Relaxed structures: Fm-3m NaCl(100) on Cmcm AgCuS(110)

2 cells of NaCl(100) on 1 of AgCuS(110), with [011] along [1-10]; the film is strained by +3.3% and −0.8% in the plane and −0.3% along its normal. The learned potential PET-MAD placed the film on the substrate, for up to three pairs of terminations. DFT then relaxed up to 6 Å on each side of the interface, with the rest of the substrate held and the rest of the film rigid, and the same atoms of each slab alone.

The interface (14 Ag, 14 Cl, 14 Cu, 14 Na and 14 S atoms), relaxed in r2SCAN+rVV10:
70
Lattice="3.8927 0 0 0 8.1124 0 0 0 56" pbc="T T F"
Cu 1.035 6.071 7.088
S 2.981 6.085 7.8
Ag 0.075 0.081 8.587
Ag 0.077 3.973 8.589
S 1.405 2.026 9.127
Cu 2.826 6.08 10.084
Cu 3.361 2.025 10.339
S 0.901 6.085 11.203
Ag 2.067 0.04 11.846
Ag 2.072 4.019 11.848
S 3.329 2.028 12.577
Cu 0.922 6.084 13.447
Cu 1.398 2.028 13.726
S 2.884 6.084 14.596
Ag 0.166 0 15.284
Ag 0.166 4.056 15.284
S 1.341 2.028 15.972
Cu 2.826 6.084 16.842
Cu 3.303 2.028 17.121
S 0.896 6.084 17.991
Ag 2.071 0 18.679
Ag 2.071 4.056 18.679
S 3.245 2.028 19.367
Cu 0.839 6.084 20.237
Cu 1.315 2.028 20.516
S 2.801 6.084 21.386
Ag 0.083 0 22.074
Ag 0.083 4.056 22.074
S 1.258 2.028 22.761
Cu 2.744 6.084 23.631
Cu 3.22 2.028 23.91
S 0.813 6.084 24.78
Ag 2.222 4.169 25.547
Ag 2.04 8.046 25.613
S 3.239 2.018 26.131
Cu 0.639 5.856 27.015
Cu 1.306 2.133 27.218
S 2.622 6.012 28.29
Ag 0.147 8.035 28.353
Ag 3.828 4.019 28.915
S 1.148 1.972 29.473
Cu 3.089 1.493 30.272
Na 1.224 6.471 32.109
Cl 3.14 0.401 32.342
Cl 3.165 4.518 32.27
Na 1.201 2.579 32.37
Cl 1.222 6.544 35.026
Na 3.168 0.437 35.102
Cl 1.222 2.481 35.075
Na 3.17 4.539 35.051
Cl 3.17 0.457 37.838
Na 1.224 2.485 37.838
Cl 3.17 4.513 37.838
Na 1.224 6.541 37.838
Na 3.17 0.457 40.606
Cl 1.224 2.485 40.606
Na 3.17 4.513 40.606
Cl 1.224 6.541 40.606
Cl 3.17 0.457 43.374
Na 1.224 2.485 43.374
Cl 3.17 4.513 43.374
Na 1.224 6.541 43.374
Cl 1.226 2.483 46.13
Cl 1.226 6.54 46.13
Na 3.182 0.461 46.16
Na 3.182 4.517 46.16
Na 1.228 2.483 48.856
Na 1.228 6.539 48.856
Cl 3.173 0.453 48.96
Cl 3.173 4.509 48.96

The strained slab of Fm-3m NaCl(100) alone (14 Cl and 14 Na atoms), relaxed in r2SCAN+rVV10:
28
Lattice="3.8927 0 0 0 8.1124 0 0 0 30.24" pbc="T T F"
Cl 3.191 0.455 6.772
Cl 3.194 4.511 6.77
Na 1.242 2.486 6.872
Na 1.253 6.544 6.874
Na 3.187 0.444 9.559
Cl 1.243 2.48 9.596
Na 3.19 4.508 9.562
Cl 1.243 6.533 9.595
Cl 3.193 0.453 12.348
Na 1.246 2.481 12.348
Cl 3.193 4.509 12.348
Na 1.246 6.537 12.348
Na 3.193 0.453 15.116
Cl 1.246 2.481 15.116
Na 3.193 4.509 15.116
Cl 1.246 6.537 15.116
Cl 3.193 0.453 17.884
Na 1.246 2.481 17.884
Cl 3.193 4.509 17.884
Na 1.246 6.537 17.884
Cl 1.248 2.479 20.64
Cl 1.248 6.535 20.64
Na 3.205 0.457 20.671
Na 3.205 4.513 20.671
Na 1.25 2.479 23.367
Na 1.25 6.535 23.367
Cl 3.195 0.449 23.47
Cl 3.195 4.505 23.47
